Relaxed structures from a DFT study of ReO3Me adsorbed on bare Cu(111)

They can include metastable forms and reference structures, such as a clean host or a free molecule. Learned potentials proposed many of the starting structures, and made any amorphous part.

A slab (CCu64H3O3Re), relaxed in r2SCAN+rVV10 with the first 32 atoms held:
72
Lattice="10.07 0 0 -5.035 8.7209 0 0 0 27" pbc="T T F"
Cu 0 1.454 5
Cu 2.518 1.454 5
Cu 5.035 1.454 5
Cu 7.553 1.454 5
Cu -1.259 3.634 5
Cu 1.259 3.634 5
Cu 3.776 3.634 5
Cu 6.294 3.634 5
Cu -2.518 5.814 5
Cu 0 5.814 5
Cu 2.518 5.814 5
Cu 5.035 5.814 5
Cu -3.776 7.994 5
Cu -1.259 7.994 5
Cu 1.259 7.994 5
Cu 3.776 7.994 5
Cu 1.259 0.727 7.056
Cu 3.776 0.727 7.056
Cu 6.294 0.727 7.056
Cu 8.811 0.727 7.056
Cu 0 2.907 7.056
Cu 2.518 2.907 7.056
Cu 5.035 2.907 7.056
Cu 7.553 2.907 7.056
Cu -1.259 5.087 7.056
Cu 1.259 5.087 7.056
Cu 3.776 5.087 7.056
Cu 6.294 5.087 7.056
Cu -2.518 7.267 7.056
Cu 0 7.267 7.056
Cu 2.518 7.267 7.056
Cu 5.035 7.267 7.056
Cu 2.487 0.023 9.088
Cu 5.013 0.024 9.11
Cu 7.529 0.01 9.124
Cu 10.025 0.012 9.115
Cu 1.225 2.199 9.088
Cu 3.766 2.189 9.119
Cu 6.269 2.188 9.108
Cu 8.772 2.197 9.088
Cu -0.027 4.372 9.088
Cu 2.487 4.378 9.078
Cu 5 4.378 9.084
Cu 7.527 4.377 9.096
Cu -1.286 6.558 9.095
Cu 1.225 6.573 9.11
Cu 3.744 6.578 9.123
Cu 6.262 6.56 9.098
Cu -0.028 1.497 11.115
Cu 2.462 1.481 11.12
Cu 7.564 1.547 11.124
Cu -1.29 3.68 11.129
Cu 1.222 3.659 11.121
Cu 3.726 3.669 11.124
Cu 6.251 3.699 11.1
Cu -2.554 5.837 11.134
Cu -0.049 5.815 11.117
Cu 2.474 5.806 11.107
Cu 5.009 5.82 11.12
Cu -3.79 8.016 11.12
Cu -1.329 7.998 11.102
Cu 4.95 1.512 11.2
Cu 1.189 7.942 11.155
Cu 3.793 7.987 11.239
O 6.224 0.681 12.52
O 3.728 7.968 13.317
Re 7.901 0.754 13.515
O 8.814 2.002 14.2
H 0.908 8.395 14.918
H 5.842 1.443 15.039
C 6.519 0.586 15.076
H 7.053 0.551 16.025

A slab (CCu64H3O3Re), relaxed in r2SCAN+rVV10 with the first 32 atoms held:
72
Lattice="10.07 0 0 -5.035 8.7209 0 0 0 27" pbc="T T F"
Cu 0 1.454 5
Cu 2.518 1.454 5
Cu 5.035 1.454 5
Cu 7.553 1.454 5
Cu -1.259 3.634 5
Cu 1.259 3.634 5
Cu 3.776 3.634 5
Cu 6.294 3.634 5
Cu -2.518 5.814 5
Cu 0 5.814 5
Cu 2.518 5.814 5
Cu 5.035 5.814 5
Cu -3.776 7.994 5
Cu -1.259 7.994 5
Cu 1.259 7.994 5
Cu 3.776 7.994 5
Cu 1.259 0.727 7.056
Cu 3.776 0.727 7.056
Cu 6.294 0.727 7.056
Cu 8.811 0.727 7.056
Cu 0 2.907 7.056
Cu 2.518 2.907 7.056
Cu 5.035 2.907 7.056
Cu 7.553 2.907 7.056
Cu -1.259 5.087 7.056
Cu 1.259 5.087 7.056
Cu 3.776 5.087 7.056
Cu 6.294 5.087 7.056
Cu -2.518 7.267 7.056
Cu 0 7.267 7.056
Cu 2.518 7.267 7.056
Cu 5.035 7.267 7.056
Cu 2.492 0.014 9.106
Cu 4.998 0.008 9.142
Cu 7.503 0.015 9.107
Cu 10.033 0.024 9.081
Cu 1.219 2.2 9.081
Cu 3.738 2.201 9.083
Cu 6.26 2.201 9.085
Cu 8.777 2.2 9.082
Cu -0.038 4.395 9.107
Cu 2.479 4.38 9.083
Cu 4.999 4.381 9.091
Cu 7.517 4.379 9.085
Cu -1.285 6.569 9.141
Cu 1.208 6.57 9.139
Cu 3.74 6.564 9.083
Cu 6.256 6.564 9.083
Cu -0.047 1.48 11.111
Cu 2.461 1.503 11.103
Cu 4.987 1.528 11.091
Cu 7.515 1.503 11.106
Cu -1.321 3.641 11.106
Cu 1.225 3.641 11.105
Cu 3.733 3.663 11.123
Cu 6.242 3.663 11.127
Cu -2.606 5.818 11.091
Cu 2.511 5.818 11.09
Cu 4.987 5.836 11.123
Cu -3.847 8.018 11.103
Cu 3.753 8.02 11.105
Cu -0.046 5.795 11.212
Cu -1.345 8.043 11.213
Cu 1.252 8.043 11.213
O -0.047 5.606 13.29
O -1.524 8.144 13.296
O 1.411 8.134 13.293
Re -0.059 7.297 13.724
C -0.072 7.297 15.796
H -0.966 6.78 16.154
H 0.819 6.78 16.16
H -0.073 8.326 16.161

A slab (CCu64H3O3Re), relaxed in r2SCAN+rVV10 with the first 32 atoms held:
72
Lattice="10.07 0 0 -5.035 8.7209 0 0 0 27" pbc="T T F"
Cu 0 1.454 5
Cu 2.518 1.454 5
Cu 5.035 1.454 5
Cu 7.553 1.454 5
Cu -1.259 3.634 5
Cu 1.259 3.634 5
Cu 3.776 3.634 5
Cu 6.294 3.634 5
Cu -2.518 5.814 5
Cu 0 5.814 5
Cu 2.518 5.814 5
Cu 5.035 5.814 5
Cu -3.776 7.994 5
Cu -1.259 7.994 5
Cu 1.259 7.994 5
Cu 3.776 7.994 5
Cu 1.259 0.727 7.056
Cu 3.776 0.727 7.056
Cu 6.294 0.727 7.056
Cu 8.811 0.727 7.056
Cu 0 2.907 7.056
Cu 2.518 2.907 7.056
Cu 5.035 2.907 7.056
Cu 7.553 2.907 7.056
Cu -1.259 5.087 7.056
Cu 1.259 5.087 7.056
Cu 3.776 5.087 7.056
Cu 6.294 5.087 7.056
Cu -2.518 7.267 7.056
Cu 0 7.267 7.056
Cu 2.518 7.267 7.056
Cu 5.035 7.267 7.056
Cu 2.49 0.013 9.085
Cu 5.021 0.006 9.114
Cu 7.508 0.007 9.125
Cu 10.043 0.017 9.078
Cu 1.226 2.218 9.117
Cu 3.746 2.189 9.086
Cu 6.265 2.196 9.097
Cu 8.785 2.19 9.084
Cu -0.023 4.385 9.114
Cu 2.482 4.375 9.106
Cu 5.008 4.378 9.089
Cu 7.526 4.38 9.094
Cu 3.735 6.55 9.109
Cu -1.281 6.55 9.094
Cu 1.232 6.565 9.124
Cu 6.268 6.562 9.087
Cu -0.045 1.462 11.117
Cu 2.484 1.462 11.115
Cu 4.988 1.497 11.118
Cu 7.521 1.499 11.116
Cu -1.331 3.632 11.1
Cu 3.772 3.634 11.1
Cu 6.255 3.66 11.135
Cu -2.579 5.832 11.13
Cu 5.02 5.835 11.119
Cu -0.116 5.851 11.138
Cu 2.557 5.851 11.147
Cu -3.816 8.018 11.121
Cu -1.321 8.018 11.117
Cu 3.77 8.028 11.106
Cu 1.207 3.594 11.198
Cu 1.223 8.077 11.236
O 1.302 5.095 12.514
O 1.275 8.081 13.32
Re 0.478 6.544 13.534
O -1.043 6.597 14.268
H 2.565 5.527 14.774
C 1.506 5.513 15.034
H 1.163 4.477 15.06
H 1.333 6.01 15.989

A slab (CCu64H3O3Re), relaxed in rev-vdW-DF2 with the first 32 atoms held:
72
Lattice="10.204 0 0 -5.102 8.8369 0 0 0 27.3591" pbc="T T F"
Cu 0 1.473 5.066
Cu 2.551 1.473 5.066
Cu 5.102 1.473 5.066
Cu 7.653 1.473 5.066
Cu -1.276 3.682 5.066
Cu 1.276 3.682 5.066
Cu 3.826 3.682 5.066
Cu 6.378 3.682 5.066
Cu -2.551 5.891 5.066
Cu 0 5.891 5.066
Cu 2.551 5.891 5.066
Cu 5.102 5.891 5.066
Cu -3.826 8.1 5.066
Cu -1.276 8.1 5.066
Cu 1.276 8.1 5.066
Cu 3.826 8.1 5.066
Cu 1.276 0.737 7.15
Cu 3.826 0.737 7.15
Cu 6.378 0.737 7.15
Cu 8.928 0.737 7.15
Cu 0 2.946 7.15
Cu 2.551 2.946 7.15
Cu 5.102 2.946 7.15
Cu 7.653 2.946 7.15
Cu -1.276 5.155 7.15
Cu 1.276 5.155 7.15
Cu 3.826 5.155 7.15
Cu 6.378 5.155 7.15
Cu -2.551 7.364 7.15
Cu 0 7.364 7.15
Cu 2.552 7.364 7.15
Cu 5.102 7.364 7.15
Cu 2.524 0.012 9.201
Cu 5.088 0.006 9.23
Cu 7.61 0.006 9.243
Cu 10.18 0.015 9.196
Cu 1.245 2.244 9.233
Cu 3.798 2.217 9.203
Cu 6.351 2.225 9.215
Cu 8.905 2.218 9.202
Cu -0.02 4.445 9.237
Cu 2.517 4.432 9.224
Cu 5.077 4.436 9.208
Cu 7.628 4.437 9.211
Cu -1.293 6.636 9.217
Cu 3.787 6.635 9.227
Cu 6.354 6.648 9.204
Cu 1.253 6.651 9.245
Cu -1.342 3.681 11.245
Cu 3.829 3.68 11.245
Cu -0.043 1.476 11.265
Cu 2.522 1.479 11.263
Cu 5.059 1.516 11.263
Cu 7.625 1.516 11.262
Cu 1.227 3.633 11.334
Cu 6.344 3.708 11.284
Cu -2.608 5.91 11.275
Cu -0.105 5.938 11.296
Cu 2.6 5.927 11.29
Cu 5.093 5.91 11.269
Cu -3.862 8.122 11.271
Cu -1.336 8.124 11.264
Cu 3.823 8.131 11.253
Cu 1.24 8.179 11.374
O 1.323 5.146 12.678
O 1.201 8.262 13.527
Re 0.613 6.626 13.722
H 3.001 5.91 14.624
O -0.853 6.435 14.562
C 2.004 5.821 15.077
H 1.779 4.759 15.242
H 1.952 6.391 16.015

A slab (CCu64H3O3Re), relaxed in vdW-DF2 with the first 32 atoms held:
72
Lattice="10.6168 0 0 -5.3084 9.1944 0 0 0 28.4661" pbc="T T F"
Cu 0 1.533 5.271
Cu 2.655 1.533 5.271
Cu 5.308 1.533 5.271
Cu 7.963 1.533 5.271
Cu -1.327 3.831 5.271
Cu 1.327 3.831 5.271
Cu 3.981 3.831 5.271
Cu 6.636 3.831 5.271
Cu -2.655 6.13 5.271
Cu 0 6.13 5.271
Cu 2.655 6.13 5.271
Cu 5.308 6.13 5.271
Cu -3.981 8.428 5.271
Cu -1.327 8.428 5.271
Cu 1.327 8.428 5.271
Cu 3.981 8.428 5.271
Cu 1.327 0.766 7.439
Cu 3.981 0.766 7.439
Cu 6.636 0.766 7.439
Cu 9.289 0.766 7.439
Cu 0 3.065 7.439
Cu 2.655 3.065 7.439
Cu 5.308 3.065 7.439
Cu 7.963 3.065 7.439
Cu -1.327 5.363 7.439
Cu 1.327 5.363 7.439
Cu 3.981 5.363 7.439
Cu 6.636 5.363 7.439
Cu -2.655 7.662 7.439
Cu 0 7.662 7.439
Cu 2.655 7.662 7.439
Cu 5.308 7.662 7.439
Cu 2.633 0.005 9.569
Cu 5.286 0.009 9.578
Cu 7.949 0.01 9.577
Cu 10.605 0.006 9.566
Cu 1.308 2.33 9.606
Cu 3.962 2.304 9.576
Cu 6.616 2.31 9.587
Cu 9.274 2.304 9.577
Cu -0.007 4.617 9.623
Cu 2.631 4.61 9.613
Cu 5.293 4.61 9.576
Cu 7.944 4.612 9.578
Cu -1.332 6.898 9.597
Cu 1.306 6.892 9.623
Cu 3.945 6.896 9.606
Cu 6.62 6.911 9.57
Cu -0.035 1.512 11.727
Cu 2.652 1.515 11.733
Cu 5.287 1.546 11.747
Cu 7.937 1.547 11.743
Cu -1.403 3.8 11.695
Cu 4.017 3.81 11.706
Cu 6.612 3.842 11.747
Cu -2.707 6.145 11.742
Cu 5.322 6.139 11.733
Cu -4.005 8.441 11.735
Cu -1.367 8.466 11.742
Cu 1.315 8.508 11.696
Cu 3.981 8.468 11.728
Cu 1.305 3.694 11.79
Cu -0.148 6.215 11.792
Cu 2.76 6.217 11.792
O 1.369 5.337 13.068
Re 0.269 5.962 14.559
O -1.152 5.063 14.982
O 0.345 7.637 14.996
H 1.869 3.992 15.453
H 2.765 5.532 15.467
C 1.821 5.048 15.722
H 1.598 5.169 16.781

The free adsorbate (CH3O3Re), relaxed in rev-vdW-DF2:
8
CH3O3Re
Re -0.507 0.855 -0.008
O 0.66 2.102 -0.124
O -1.533 0.79 -1.376
O -1.38 0.91 1.463
C 0.552 -0.932 0.009
H 1.249 -0.929 0.859
H 1.113 -1.028 -0.931
H -0.154 -1.767 0.109

The free adsorbate (CH3O3Re), relaxed in vdW-DF2:
8
CH3O3Re
Re -0.517 0.872 -0.008
O 0.675 2.126 -0.129
O -1.553 0.791 -1.396
O -1.393 0.916 1.487
C 0.562 -0.949 0.01
H 1.249 -0.944 0.856
H 1.119 -1.037 -0.924
H -0.143 -1.775 0.104
